Relaxed structures: Im-3 IrP3(110) on Fd-3m La2Zr2O7(110)

2 cells of IrP3(110) on 1 of La2Zr2O7(110), with [001] along [1-10]; the film is strained by −4.9% and −4.9% in the plane and +3.3% along its normal. The learned potential PET-MAD placed the film on the substrate, for up to three pairs of terminations. DFT then relaxed up to 6 Å on each side of the interface, with the rest of the substrate held and the rest of the film rigid, and the same atoms of each slab alone.

The interface (32 Ir, 20 La, 70 O, 96 P and 20 Zr atoms), relaxed in r2SCAN+rVV10:
238
Lattice="7.6252 0 0 0 10.7837 0 0 0 57.6" pbc="T T F"
O 1.7 8.136 6.807
O 5.925 8.134 6.813
La 3.809 9.623 7.035
Zr 0 9.255 7.133
O 1.493 0.008 7.36
O 6.132 0.007 7.359
O 3.814 0.68 8.681
La 1.927 6.744 8.813
La 5.697 6.744 8.807
O 3.81 8.34 8.846
O 0 2.134 8.901
O 3.813 5.228 8.89
Zr 1.81 1.202 8.976
Zr 5.815 1.199 8.975
O 0 5.549 8.959
O 0.003 8.571 8.966
O 5.368 2.712 10.348
O 2.254 2.711 10.352
O 1.597 10.747 10.498
O 6.027 10.748 10.5
Zr 3.811 4.118 10.659
La 7.624 4.053 10.653
La 3.812 9.314 10.888
Zr 0 9.361 10.879
O 1.597 8.108 11.141
O 6.028 8.105 11.136
O 2.242 5.39 11.163
O 5.381 5.387 11.168
O 3.813 0 12.698
La 1.906 1.348 12.698
La 5.719 1.348 12.698
O 0 2.696 12.698
O 3.813 3.158 12.698
O 0 5.854 12.698
Zr 1.906 6.74 12.698
Zr 5.719 6.74 12.698
O 3.813 7.626 12.698
O 0 10.322 12.698
O 2.233 5.392 14.277
O 5.392 5.392 14.277
O 1.579 8.088 14.277
O 6.046 8.088 14.277
La 0 4.044 14.604
Zr 3.813 4.044 14.604
Zr 0 9.436 14.604
La 3.813 9.436 14.604
O 1.579 0 14.931
O 6.046 0 14.931
O 2.233 2.696 14.931
O 5.392 2.696 14.931
O 3.813 0.462 16.511
Zr 1.906 1.348 16.511
Zr 5.719 1.348 16.511
O 0 2.234 16.511
O 3.813 4.93 16.511
O 0 5.392 16.511
La 1.906 6.74 16.511
La 5.719 6.74 16.511
O 3.813 8.088 16.511
O 0 8.55 16.511
O 1.579 0 18.09
O 6.046 0 18.09
O 2.233 2.696 18.09
O 5.392 2.696 18.09
La 0 4.044 18.417
Zr 3.813 4.044 18.417
Zr 0 9.436 18.417
La 3.813 9.436 18.417
O 2.233 5.392 18.744
O 5.392 5.392 18.744
O 1.579 8.088 18.744
O 6.046 8.088 18.744
O 3.813 0 20.323
La 1.906 1.348 20.323
La 5.719 1.348 20.323
O 0 2.696 20.323
O 3.813 3.158 20.323
O 0 5.854 20.323
Zr 1.906 6.74 20.323
Zr 5.719 6.74 20.323
O 3.813 7.626 20.323
O 0 10.322 20.323
O 5.376 5.383 21.848
O 2.225 5.392 21.874
O 1.59 8.099 21.881
O 6.043 8.117 21.88
La 3.821 9.305 22.154
Zr 0.012 9.362 22.198
Zr 3.804 4.119 22.34
La 7.616 4.074 22.343
O 1.647 10.757 22.509
O 2.248 2.707 22.611
O 5.394 2.718 22.648
O 6.023 10.75 22.604
Zr 1.846 1.23 24.031
Zr 5.814 1.3 24.036
O 0.027 2.157 24.138
O 3.805 5.185 24.102
O 7.596 5.528 24.065
La 1.927 6.694 24.107
O 0.02 8.508 24.087
O 3.75 8.322 24.181
La 5.669 6.737 24.268
O 3.843 0.815 24.485
O 1.461 10.62 25.447
O 6.23 0.199 25.8
Zr 7.607 9.241 25.972
O 5.805 8.273 26.102
La 3.777 9.658 26.101
O 1.742 7.953 26.276
Ir 6.344 0.944 27.735
Ir 2.44 6.777 27.804
P 3.296 4.725 28.39
P 5.496 5.067 28.518
P 7.291 9.864 28.561
P 1.805 10.421 28.657
P 4.453 1.185 28.871
P 0.524 6.646 28.929
P 7.076 1.86 29.669
P 1.632 1.676 29.79
P 5.497 7.051 29.785
P 3.325 7.259 29.753
Ir 2.47 3.791 30.483
Ir 6.308 3.848 30.546
P 0.589 5.076 30.47
P 4.428 10.468 30.504
P 4.413 2.638 30.569
Ir 2.53 9.241 30.615
Ir 6.314 9.169 30.578
P 0.627 8.015 30.672
P 7.069 0.336 31.459
P 3.256 5.699 31.45
P 5.43 5.696 31.543
P 1.616 0.323 31.558
P 4.388 1.183 32.217
P 0.577 6.522 32.244
P 1.713 3.094 32.637
P 7.076 3.093 32.635
P 3.275 8.464 32.675
P 5.525 8.474 32.67
Ir 2.483 1.11 33.53
Ir 6.288 1.111 33.51
Ir 2.481 6.483 33.52
Ir 6.294 6.488 33.536
P 7.07 4.502 34.346
P 3.258 9.894 34.346
P 1.708 4.513 34.352
P 5.521 9.905 34.352
P 0.578 1.063 34.798
P 4.39 6.455 34.798
P 3.32 1.855 35.579
P 5.468 1.859 35.578
P 7.132 7.247 35.579
P 1.656 7.251 35.578
Ir 2.48 3.797 36.443
Ir 6.296 3.796 36.443
P 4.386 5.004 36.407
Ir 2.483 9.188 36.443
Ir 6.293 9.188 36.443
P 0.573 10.396 36.407
P 0.58 2.586 36.481
P 4.393 7.978 36.481
P 3.309 0.342 37.307
P 5.46 0.346 37.312
P 1.647 5.738 37.312
P 7.122 5.734 37.307
P 0.577 1.132 38.087
P 4.39 6.524 38.087
P 3.257 3.079 38.535
P 5.52 3.088 38.537
P 1.708 8.479 38.537
P 7.07 8.471 38.535
Ir 2.483 1.098 39.373
Ir 6.295 1.1 39.372
Ir 2.483 6.492 39.372
Ir 6.296 6.49 39.373
P 3.258 4.502 40.203
P 5.521 4.513 40.209
P 1.708 9.905 40.209
P 7.07 9.894 40.203
P 4.39 1.063 40.655
P 0.578 6.455 40.655
P 1.656 1.859 41.435
P 7.132 1.855 41.436
P 3.32 7.247 41.436
P 5.468 7.251 41.435
P 4.393 2.586 42.338
Ir 2.483 3.796 42.3
Ir 6.293 3.797 42.3
P 0.573 5.004 42.264
P 0.58 7.978 42.338
Ir 2.48 9.188 42.3
Ir 6.296 9.188 42.3
P 4.386 10.396 42.264
P 1.647 0.346 43.169
P 7.122 0.342 43.164
P 3.309 5.734 43.164
P 5.46 5.738 43.169
P 4.39 1.132 43.944
P 0.577 6.524 43.944
P 1.708 3.088 44.394
P 7.07 3.079 44.392
P 3.257 8.471 44.392
P 5.52 8.479 44.394
Ir 2.483 1.1 45.228
Ir 6.296 1.098 45.23
Ir 2.483 6.49 45.23
Ir 6.295 6.492 45.228
P 1.71 4.508 46.094
P 7.075 4.503 46.09
P 3.262 9.895 46.09
P 5.523 9.9 46.094
P 0.581 1.042 46.531
P 4.394 6.434 46.531
P 5.434 1.893 47.198
P 1.622 7.285 47.198
P 3.274 1.889 47.291
P 7.087 7.28 47.291
Ir 6.326 3.751 48.148
P 4.414 4.952 48.125
Ir 2.514 9.143 48.148
P 0.601 10.344 48.125
Ir 2.474 3.809 48.205
Ir 6.286 9.201 48.205
P 0.596 2.504 48.274
P 4.408 7.896 48.274
P 3.34 0.309 48.978
P 5.502 0.555 48.957
P 7.153 5.701 48.978
P 1.689 5.947 48.957
P 0.544 0.973 49.879
P 4.356 6.365 49.879
P 5.492 2.604 50.171
P 1.679 7.996 50.171
P 3.347 3.063 50.278
P 7.16 8.455 50.278
Ir 2.551 1.082 50.838
Ir 6.364 6.474 50.838

The strained slab of Im-3 IrP3(110) alone (32 Ir and 96 P atoms), relaxed in r2SCAN+rVV10:
128
Lattice="7.6252 0 0 0 10.7837 0 0 0 36" pbc="T T F"
Ir 6.386 1.114 6.515
Ir 2.574 6.506 6.515
P 3.4 4.502 7.027
P 7.212 9.894 7.027
P 5.578 5.013 7.181
P 1.765 10.405 7.181
P 4.411 1.22 7.504
P 0.598 6.612 7.504
P 1.716 1.632 8.423
P 7.178 1.864 8.394
P 5.529 7.024 8.423
P 3.365 7.257 8.394
Ir 2.52 3.765 9.145
P 0.631 5.066 9.089
Ir 6.332 9.157 9.145
P 4.443 10.458 9.089
P 4.46 2.617 9.241
Ir 6.36 3.833 9.207
P 0.647 8.009 9.241
Ir 2.547 9.225 9.207
P 7.108 0.292 10.085
P 3.296 5.684 10.085
P 1.656 0.292 10.182
P 5.469 5.684 10.182
P 4.427 1.141 10.847
P 0.614 6.533 10.847
P 1.751 3.075 11.277
P 7.119 3.07 11.283
P 3.306 8.462 11.282
P 5.563 8.467 11.277
Ir 6.328 1.085 12.139
Ir 2.516 6.477 12.139
Ir 2.519 1.087 12.159
Ir 6.332 6.479 12.159
P 1.746 4.499 12.977
P 7.108 4.488 12.971
P 3.296 9.88 12.971
P 5.559 9.891 12.977
P 0.616 1.049 13.424
P 4.428 6.441 13.424
P 3.358 1.841 14.205
P 5.506 1.845 14.204
P 1.694 7.237 14.204
P 7.17 7.233 14.205
P 4.424 4.99 15.033
P 0.611 10.382 15.033
P 0.618 2.572 15.107
Ir 2.518 3.783 15.069
Ir 6.334 3.782 15.068
P 4.431 7.964 15.107
Ir 2.521 9.174 15.068
Ir 6.331 9.175 15.069
P 3.347 0.328 15.933
P 5.498 0.332 15.938
P 1.685 5.724 15.938
P 7.16 5.72 15.933
P 0.615 1.118 16.713
P 4.428 6.51 16.713
P 3.295 3.065 17.16
P 5.558 3.074 17.163
P 1.746 8.466 17.163
P 7.107 8.457 17.16
Ir 2.521 1.084 17.998
Ir 6.333 1.086 17.997
Ir 2.521 6.478 17.997
Ir 6.333 6.476 17.998
P 3.296 4.488 18.828
P 5.559 4.499 18.834
P 1.746 9.891 18.834
P 7.108 9.88 18.828
P 4.428 1.049 19.28
P 0.616 6.441 19.28
P 1.694 1.845 20.061
P 7.17 1.841 20.062
P 3.358 7.233 20.062
P 5.506 7.237 20.061
Ir 2.521 3.782 20.925
Ir 6.331 3.783 20.926
P 0.611 4.99 20.89
Ir 2.518 9.175 20.926
Ir 6.334 9.174 20.925
P 4.424 10.382 20.89
P 4.431 2.572 20.964
P 0.618 7.964 20.964
P 1.685 0.332 21.795
P 7.16 0.328 21.79
P 3.347 5.72 21.79
P 5.498 5.724 21.795
P 4.428 1.118 22.57
P 0.615 6.51 22.57
P 1.746 3.074 23.02
P 7.107 3.065 23.017
P 3.295 8.457 23.017
P 5.558 8.466 23.02
Ir 2.521 1.086 23.854
Ir 6.333 1.084 23.855
Ir 2.521 6.476 23.855
Ir 6.333 6.478 23.854
P 1.748 4.494 24.72
P 7.113 4.489 24.715
P 3.3 9.881 24.715
P 5.561 9.886 24.72
P 0.619 1.028 25.156
P 4.431 6.42 25.156
P 5.472 1.879 25.824
P 1.659 7.271 25.824
P 3.312 1.875 25.916
P 7.125 7.266 25.916
Ir 6.364 3.737 26.773
Ir 2.511 3.795 26.831
P 4.452 4.938 26.751
Ir 2.552 9.129 26.773
Ir 6.324 9.187 26.831
P 0.639 10.33 26.751
P 0.634 2.49 26.9
P 4.446 7.882 26.9
P 3.378 0.295 27.603
P 5.539 0.541 27.582
P 7.191 5.687 27.603
P 1.727 5.933 27.582
P 0.581 0.959 28.505
P 4.394 6.351 28.505
P 5.53 2.59 28.796
P 1.717 7.982 28.796
P 3.385 3.049 28.904
P 7.198 8.441 28.904
Ir 2.589 1.068 29.464
Ir 6.402 6.46 29.464
